Relaxed structures: amorphous Ti58Hf37Ge5 oxide

A learned potential made each cell by melting and quenching, and DFT then relaxed it at 0 K.

A cell of the glass, with its volume free (Ge2Hf12O66Ti19), relaxed in r2SCAN+rVV10:
99
Lattice="10.5227 0 0 0 10.5227 0 0 0 10.5227" pbc="T T T"
Ge 10.236 2.058 0.343
O 8.51 2.39 0.252
O 8.171 10.1 0.333
O 7.693 6.704 0.351
O 0.371 5.596 0.542
Hf 4.131 1.564 0.589
Ti 6.849 8.73 0.662
O 3.36 5.628 0.764
O 6.11 1.85 0.878
O 6.563 4.493 1.086
Ti 9.646 6.95 1.221
O 3.092 3 1.298
O 3.535 8.577 1.373
Hf 1.848 4.517 1.534
Hf 7.706 0.979 1.8
O 0.486 2.064 1.881
O 5.754 7.695 1.943
Ti 3.928 6.75 2.008
O 8.217 7.993 2.156
Hf 6.953 6.026 2.329
O 6.44 10.013 2.29
O 4.066 0.688 2.434
O 0.148 7.856 2.372
O 9.066 5.639 2.586
O 9.336 0.051 2.747
Ti 4.678 9.495 2.791
O 8.431 2.52 2.899
O 2.352 6.103 2.927
O 5.034 5.668 3.084
O 1.549 9.902 3.156
O 0.898 4.159 3.42
Ti 9.226 8.955 3.449
Ti 0.792 0.959 3.462
O 5.883 2.387 3.735
O 3.82 8.098 3.79
Hf 1.692 8.003 3.851
O 7.099 4.865 4.003
O 2.195 1.745 4.269
Ti 7.482 3.042 4.254
Ti 9.737 5.253 4.319
Hf 4.148 1.662 4.427
O 3.726 3.824 4.566
O 7.853 8.828 4.634
Ti 2.113 4.788 4.658
O 4.657 10.204 4.718
O 0.681 6.245 4.787
O 10.452 8.627 4.849
O 10.345 0.865 5.05
Hf 5.245 5.154 5.084
O 9.248 3.758 5.386
O 5.822 7.059 5.449
O 7.646 1.471 5.505
O 3.319 6.218 5.468
O 8.679 6.242 5.546
O 2.252 8.688 5.77
Hf 4.363 8.467 5.908
Ti 7.65 7.872 6.138
O 6.589 3.912 6.197
Ti 9.445 1.521 6.437
O 1.649 4.375 6.41
O 4.801 2.047 6.533
Ti 0.532 8.473 6.623
O 6.28 9.08 6.795
Ti 6.771 2.094 6.935
Hf 8.308 4.803 7.115
O 9.211 8.322 7.229
O 4.367 4.739 7.271
Ti 2.87 6.001 7.312
O 0.362 2.087 7.498
O 1.103 6.951 7.475
O 8.893 0.264 7.57
O 8.306 2.797 7.642
O 7.252 6.526 7.557
O 3.802 7.441 7.744
Ge 4.223 3.104 7.878
Ti 0.94 3.802 8.045
O 0.821 9.694 8.012
O 4.16 9.822 8.03
O 2.657 2.466 8.164
O 10.034 4.942 8.237
O 6.472 1.049 8.439
Ti 5.947 9.891 8.441
Hf 1.525 0.876 8.783
O 2.095 5.104 8.869
O 7.143 4.634 9.04
Hf 9.24 9.506 9.064
O 7.309 8.576 9.202
Ti 6.719 6.511 9.297
Ti 0.775 6.52 9.351
O 4.974 2.93 9.476
Hf 3.657 8.674 9.773
O 0.881 2.945 9.915
O 5.198 7.256 9.881
O 1.964 7.67 9.886
O 10.45 0.496 10.007
O 9.91 7.733 9.969
O 2.888 0.262 10.127
Ti 6.792 3.327 10.349
O 5.405 9.797 10.366

A cell of the glass, with its volume free (GeHf13O68Ti20), relaxed in r2SCAN+rVV10:
102
Lattice="10.6886 0 0 0 10.6886 0 0 0 10.6886" pbc="T T T"
O 7.22 6.534 0.341
O 7.284 3.228 0.581
O 2.002 3.665 0.663
Ti 8.996 7.151 0.842
Hf 0.544 10.141 0.949
Ge 5.402 10.495 1.011
O 0.148 7.969 1.08
O 2.144 6.35 1.16
O 5.978 8.809 1.207
O 0.626 1.446 1.316
Ti 0.339 3.119 1.319
O 4.886 6.185 1.476
O 9.348 10.27 1.491
O 3.988 0.427 1.745
O 9.863 5.75 1.694
O 6.71 0.671 1.849
O 4.909 2.995 1.758
Hf 3.365 4.71 1.854
Ti 6.595 2.614 2.208
Ti 0.727 6.551 2.456
Ti 5.37 7.562 2.544
O 8.443 7.918 2.558
O 1.56 10.062 2.661
O 10.121 3.337 2.926
Hf 8.24 10.178 3.029
Ti 4.057 1.643 3.208
O 2.755 2.904 3.235
O 7.347 4.045 3.207
O 1.614 5.1 3.208
O 3.937 8.289 3.217
O 4.091 5.072 3.721
O 6.285 6.519 3.774
O 7.996 1.397 3.898
Ti 9.084 4.373 3.91
O 1.208 7.676 3.899
Ti 2.436 9.221 3.858
O 5.533 2.396 3.996
O 6.803 9.018 4.084
O 9.824 6.182 4.161
Ti 7.976 7.189 4.27
O 3.571 0.271 4.439
O 9.598 9.918 4.486
Ti 2.571 4.126 4.718
Hf 5.81 4.558 4.687
O 7.782 5.442 5.175
O 9.213 3.391 5.454
O 1.748 9.755 5.505
Ti 7.853 1.794 5.614
O 1.868 2.181 5.586
Hf 0.601 6.502 5.62
O 4.02 3.792 5.729
O 0.888 4.436 5.656
O 2.583 6.361 5.911
O 7.984 7.86 6.034
Ti 6.551 9.055 5.983
Ti 10.554 10.005 6.005
O 6.779 0.342 6.23
Ti 2.85 0.67 6.167
Ti 0.212 2.76 6.248
O 4.995 8.25 6.198
O 9.628 1.239 6.314
O 6.73 3.271 6.276
O 10.624 8.197 6.416
O 4.443 1.537 6.647
O 5.615 5.546 6.573
Hf 7.628 5.339 7.22
O 9.804 5.952 7.229
O 1.112 0.377 7.314
Hf 3.966 6.768 7.263
Hf 4.889 3.425 7.544
O 9.425 9.948 7.661
O 3.602 10.228 7.712
Hf 5.466 0.31 7.977
O 0.219 2.877 8.028
O 6.604 9.297 7.968
O 3.648 4.938 8.146
Hf 9.353 7.885 8.125
Ti 10.077 0.883 8.411
O 8.589 3.984 8.389
O 7.544 6.919 8.405
O 2.676 7.688 8.522
O 6.071 2.044 8.732
O 3.384 2.505 8.783
Hf 1.974 9.686 8.759
O 6.286 4.502 8.91
O 0.383 8.443 8.95
Ti 10.244 4.669 9.067
O 1.354 5.223 9.18
O 8.6 1.433 9.263
O 5.117 7.003 9.373
Ti 7.531 2.903 9.527
Ti 2.771 3.953 9.546
O 0.509 0.262 9.709
O 9.94 6.385 9.83
Hf 6.648 8.357 9.764
O 5.521 10.295 9.966
Hf 1.362 7.121 10.119
O 8.585 8.557 10.115
Ti 5.705 5.623 10.35
O 10.041 3.633 10.515
O 4.165 4.56 10.593
O 2.19 9.154 10.657

A cell of the glass, with its volume free (Ge2Hf12O66Ti19), relaxed in r2SCAN+rVV10:
99
Lattice="10.7282 0 0 0 10.7282 0 0 0 10.7282" pbc="T T T"
O 9.329 5.853 0.005
Ge 7.944 6.975 0.098
O 8.488 8.58 0.247
O 4.688 6.664 0.526
O 9.145 0.541 0.762
Ti 3.356 5.359 1.026
Ti 0.389 6.118 0.977
O 5.287 10.723 1.021
Hf 7.432 10.071 1.09
Ti 2.362 0.77 1.195
O 0.483 7.854 1.324
O 7.375 6.153 1.564
Hf 8.463 4.322 1.741
O 2.779 9.758 1.681
O 0.899 1.46 1.842
Ti 5.579 2.135 1.792
O 6.136 8.558 1.818
O 1.72 5.031 2.038
O 3.668 1.969 2.054
O 6.569 3.719 2.205
O 7.117 1.153 2.265
O 10.075 5.485 2.449
Ti 4.572 9.547 2.36
O 4.339 5.038 2.481
Hf 5.596 6.642 2.479
Hf 9.774 1.031 2.612
O 9.896 3.056 2.634
O 8.415 10.042 2.955
Ti 0.658 4.125 3.227
O 4.182 7.923 3.357
O 5.288 10.404 3.701
O 5.439 2.253 3.849
O 9.402 7.537 3.848
O 8.171 4.545 3.893
O 0.006 10.546 3.931
O 2.482 0.691 3.999
Ti 6.997 0.407 4.143
Ti 3.421 2.14 4.13
Ti 6.244 4.111 4.19
O 6.112 5.922 4.221
O 1.831 3.234 4.351
Ti 9.397 9.199 4.41
O 8.557 1.464 4.463
Ti 9.3 5.842 4.563
O 0.284 5.059 4.814
Ge 3.926 8.14 5.129
O 7.789 9.627 5.246
O 4.595 3.981 5.353
O 2.565 9.132 5.364
O 3.559 6.543 5.627
Hf 1.363 10.641 5.573
O 3.762 1.618 5.919
O 6.855 3.394 5.876
O 5.35 8.743 5.904
O 6.443 0.791 5.981
O 10.456 9.262 5.983
Ti 8.323 2.349 6.149
O 9.742 3.37 6.146
O 8.685 6.288 6.143
Ti 0.867 3.68 6.29
O 1.041 1.828 6.599
Ti 5.249 2.304 6.582
Ti 4.266 5.26 6.653
O 2.466 4.59 6.916
Hf 6.658 9.657 6.956
O 5.957 6.088 7.09
Ti 7.597 6.421 7.64
O 1.399 10.24 7.642
O 8.21 8.425 7.71
O 7.963 1.764 7.814
O 4.828 3.636 7.924
O 0.291 4.689 7.919
Hf 10.218 9.089 7.968
O 5.008 1.164 8.215
O 8.37 5.004 8.44
O 3.725 6.281 8.522
O 5.572 8.972 8.563
O 9.871 0.082 8.777
Hf 1.151 1.133 8.791
O 2.301 2.876 8.833
Hf 2.072 4.943 8.95
O 10.352 2.47 9.17
O 0.546 7.984 9.171
Ti 4.175 2.675 9.384
Ti 9.798 4.285 9.36
Ti 4.811 7.371 9.466
O 6.741 6.813 9.554
Hf 8.621 1.437 9.69
Hf 4.953 10.562 9.717
O 7.032 0.087 9.916
O 3.269 1.025 10.112
O 3.7 8.824 10.057
O 3.541 4.208 10.407
O 0.608 4.636 10.398
O 1.204 10.609 10.487
O 5.492 2.421 10.692
O 8.546 3.286 10.713
O 2.154 6.511 10.718
Hf 1.701 8.656 10.671

A cell of the glass, with its volume free (Ge2Hf12O66Ti19), relaxed in r2SCAN+rVV10:
99
Lattice="10.4977 0 0 0 10.4977 0 0 0 10.4977" pbc="T T T"
O 4.571 3.254 0.043
O 1.634 2.505 0.169
Hf 6.084 9.139 0.183
Ti 6.537 3.96 0.33
O 5.103 7.281 0.268
O 7.638 5.662 0.721
Ti 3.676 1.7 0.784
O 0.641 5.294 0.895
Ti 3.777 5.034 1.025
Ti 1.075 7.115 1.11
O 7.744 8.077 1.107
O 4.743 10.492 1.09
Hf 8.486 1.494 1.339
Ti 1.038 3.718 1.611
O 5.465 4.877 1.726
O 7.791 3.422 1.774
O 7.197 10.366 1.779
O 9.765 10.395 1.838
Ti 1.217 10.119 1.923
O 2.823 6.301 1.972
O 10.269 2.463 2.135
O 2.945 3.648 2.053
O 2.241 8.638 2.072
O 2.479 0.995 2.19
Hf 6.547 6.644 2.218
O 10.363 7.991 2.395
O 5.541 1.978 2.63
Ti 8.799 8.889 2.552
O 5.316 8.151 2.678
Ti 5.547 0.2 2.772
O 0.893 4.273 3.438
O 8.379 1.717 3.498
Hf 6.909 3.33 3.538
O 7.96 7.375 3.515
Hf 3.477 7.652 3.519
O 6.6 5.31 3.899
O 1.152 10.258 3.885
Ti 10.081 2.822 4.05
O 4.053 10.026 3.972
O 8.777 4.111 4.208
O 3.999 5.69 4.195
Hf 2.794 4.051 4.255
O 6.625 10.298 4.322
Ti 2.656 0.765 4.365
O 9.119 9.67 4.393
O 3.935 2.355 4.629
O 1.868 7.559 4.812
O 1.478 2.402 4.867
Hf 8.356 5.97 4.991
Ti 0.343 8.853 4.979
Ti 8.32 0.672 5.171
O 9.937 7.217 5.207
O 6.718 2.273 5.323
O 4.643 7.767 5.333
Ti 5.6 9.353 5.506
O 9.762 1.75 5.558
O 2.077 4.842 5.928
Ti 5.187 5.984 5.896
O 2.508 0.464 6.117
Ti 0.955 6.27 6.067
Ti 5.136 2.241 6.158
O 9.888 5.075 6.223
O 4.918 4.119 6.298
O 6.918 6.03 6.334
O 6.904 8.608 6.43
O 4.991 0.253 6.571
O 0.563 9.195 6.611
Ti 1.563 2.179 6.843
O 7.916 0.428 6.992
O 3.255 2.514 7.455
O 4.438 6.161 7.622
O 8.384 3.24 7.664
O 0.963 6.698 7.777
Ti 9.701 4.368 7.887
Hf 3.507 0.053 7.989
O 5.677 2.297 7.996
O 0.67 3.228 8.018
O 2.702 8.754 7.996
Ti 7.7 9.147 8.031
O 1.294 0.751 8.18
O 9.382 9.042 8.341
Hf 4.52 4.117 8.427
Hf 7.533 1.718 8.535
Hf 0.761 8.505 8.678
O 9.099 5.561 9.04
O 4.872 9.217 9
O 6.286 4.601 9.178
Hf 3.858 7.4 9.155
O 7.246 7.714 9.182
O 7.196 10.326 9.421
O 3.458 0.992 9.733
O 3.407 5.322 9.748
Ge 0.711 1.286 9.765
O 9.475 1.599 9.939
Ge 8.472 6.809 10.123
O 2.08 7.623 10.154
O 10.12 7.552 10.339
O 7.028 2.184 10.436
O 1.053 10.157 10.468

A cell of the glass, with its volume free (GeHf13O68Ti20), relaxed in r2SCAN+rVV10:
102
Lattice="10.5407 0 0 0 10.5407 0 0 0 10.5407" pbc="T T T"
Ti 4.833 9.862 0.01
O 9.193 2.185 0.103
O 3.019 0.215 0.39
Hf 10.012 8.75 0.377
O 8.23 7.532 0.528
O 1.903 4.522 0.638
O 5.548 1.004 0.655
O 4.398 4.598 0.755
O 0.693 7.1 0.821
O 0.262 0.101 1.115
O 8.181 4.84 1.083
O 6.132 6.355 1.548
Hf 0.006 4.341 1.668
Hf 6.204 4.253 1.711
O 0.699 2.409 1.781
O 5.193 9.202 1.777
Hf 9.378 1.299 1.885
O 7.692 0.066 2.127
Hf 2.138 0.964 2.057
Ti 8.105 6.482 2.145
O 3.427 6.786 2.077
Ti 3.118 4.619 2.208
Ti 1.695 7.31 2.334
O 9.505 8.56 2.462
O 1.978 9.149 2.514
Ti 5.792 0.428 2.614
Ti 5.149 7.479 2.553
O 6.216 2.405 2.813
O 2.887 2.889 2.788
O 9.165 3.083 2.836
O 1.442 5.33 2.937
O 4.076 0.856 3.04
O 9.663 5.862 3.038
O 4.684 4.517 3.25
O 7.19 7.811 3.305
O 7.263 5.03 3.396
Ti 8.31 9.443 3.463
O 9.438 0.434 3.871
O 1.45 0.648 3.997
Hf 4.474 2.668 4.17
O 1.114 7.532 4.194
O 5.05 7.086 4.309
O 6.079 10.104 4.262
Hf 8.048 3.55 4.394
Ti 1.799 9.303 4.411
Ti 0.113 6.014 4.713
O 3.475 9.246 4.753
Ge 0.099 0.981 5.199
Ti 6.515 7.606 5.227
O 6.413 2.753 5.283
O 8.195 8.928 5.354
O 9.303 4.703 5.497
O 9.428 2.262 5.647
O 1.178 4.846 5.576
O 3.653 3.748 5.706
O 3.955 1.306 5.788
O 0.361 9.793 5.8
O 7.148 6.164 6.008
Hf 4.787 10.065 6.048
O 9.859 7.079 6.139
O 1.237 2.085 6.209
O 2.921 6.922 6.348
Ti 2.875 5.169 6.535
O 5.481 8.228 6.682
Ti 9.398 8.81 6.696
Ti 0.057 3.516 6.769
O 6.593 0.32 6.895
Ti 6.785 2.236 7.036
Ti 8.516 5.636 7.114
Hf 3.097 2.272 7.393
O 7.885 3.803 7.449
O 3.218 9.438 7.421
O 9.34 0.02 7.668
O 5.236 2.69 7.696
O 10.286 5.206 7.791
O 2.019 3.957 7.859
O 4.173 5.37 7.935
O 7.931 8.4 7.881
Hf 3.986 7.487 8.012
O 10.028 2.698 8.336
Ti 7.567 10.293 8.537
O 1.775 1.183 8.561
O 4.577 0.454 8.88
O 7.32 1.626 8.87
O 7.964 5.783 8.877
O 2.206 6.464 9.062
O 10.022 7.628 9.092
Ti 2.554 10.092 9.099
Hf 10.333 0.914 9.27
Ti 0.414 6.162 9.323
O 5.576 6.931 9.286
Ti 7.209 7.455 9.44
O 3.67 2.763 9.483
O 0.869 9.595 9.493
Ti 5.377 2.027 9.641
Hf 8.406 3.749 9.566
Hf 3.237 4.698 9.658
O 6.453 9.326 9.702
O 3.684 8.616 9.773
O 8.834 10.167 10.039
O 6.497 3.458 10.339
O 10.145 4.73 10.266

A cell of the glass, with its volume free (Ge2Hf12O66Ti19), relaxed in r2SCAN+rVV10:
99
Lattice="10.5759 0 0 0 10.5759 0 0 0 10.5759" pbc="T T T"
Ti 2.551 2.67 0.203
Ge 5.959 3.621 0.233
O 9.218 4.216 0.211
Hf 5.225 0.704 0.339
O 3.062 6.999 0.396
O 6.855 10.037 0.366
O 5.015 5.218 0.586
O 1.106 9.713 0.598
O 4.522 2.646 0.658
O 2.468 4.523 0.699
O 6.089 7.537 0.737
Ti 4.289 8.105 1.208
O 0.296 5.961 1.309
Hf 1.279 7.765 1.366
Ti 8.071 0.48 1.501
O 8.879 2.257 1.536
O 8.29 6.04 1.621
Ti 2.398 0.069 1.714
O 6.834 3.993 1.725
O 2.131 2.068 1.889
O 6.466 1.189 2.13
Ti 8.795 4.069 2.069
O 4.241 0.245 2.16
Ti 1.504 4.889 2.249
Hf 6.383 6.039 2.198
O 2.828 8.826 2.238
O 8.622 9.885 2.678
O 0.026 3.854 2.842
O 4.933 7.493 2.889
O 2.149 6.41 2.965
O 1.189 0.222 3.125
O 0.359 8.23 3.086
Ti 5.449 0.873 3.722
Hf 1.023 2.192 3.712
O 2.419 3.916 3.727
O 8.093 4.441 3.9
O 9.69 1.462 3.963
O 5.353 4.919 4.036
Hf 10.091 9.845 4.042
O 6.986 6.819 4.085
O 4.424 2.22 4.246
Ge 4.007 3.897 4.507
Hf 1.591 7.515 4.639
O 6.971 1.175 4.803
Hf 5.382 7.995 4.775
O 4.948 10.022 4.856
Ti 7.133 5.263 5.11
O 9.379 8.222 5.095
O 3.478 7.443 5.438
O 1.256 9.322 5.409
Ti 8.641 1.605 5.513
O 1.576 1.689 5.515
O 6.911 8.96 5.827
O 9.626 0.1 5.977
O 9.435 3.218 6
O 0.855 6.428 6.065
O 3.608 4.151 6.201
O 5.589 6.578 6.412
O 8.05 6.338 6.602
Ti 8.459 8.168 6.554
Hf 1.067 0.215 6.803
O 6.826 4.187 6.756
Hf 6.026 10.423 6.986
O 7.526 1.208 7.288
O 5.096 2.195 7.296
Ti 4.033 7.157 7.305
Ti 3.113 2.899 7.439
Ti 10.18 3.882 7.52
O 4.362 8.932 7.497
O 1.289 3.324 7.567
O 2.826 0.966 7.705
O 9.832 8.478 7.847
Hf 0.794 7.114 7.93
Ti 6.649 2.687 8.004
Ti 6.645 5.761 7.971
O 2.652 6.377 8.337
O 7.118 9.109 8.259
O 1.784 9.17 8.272
O 0.046 0.625 8.438
O 10.202 5.55 8.508
O 9.015 2.987 8.579
O 5.136 0.284 8.818
O 5.009 6.381 8.785
Ti 3.394 10.141 8.831
O 3.415 3.726 9.087
O 6.393 4.276 9.154
O 7.667 6.564 9.27
Hf 10.367 9.63 9.595
Ti 3.635 5.5 9.922
O 6.683 2.094 10.04
O 0.486 7.517 9.98
Ti 7.158 8.447 9.98
Ti 9.597 2.348 10.229
O 0.78 2.594 10.254
O 3.004 0.82 10.384
Hf 9.399 6.233 10.4
O 9.232 0.48 10.535
O 8.862 8.381 10.546
O 4.227 9.334 10.463
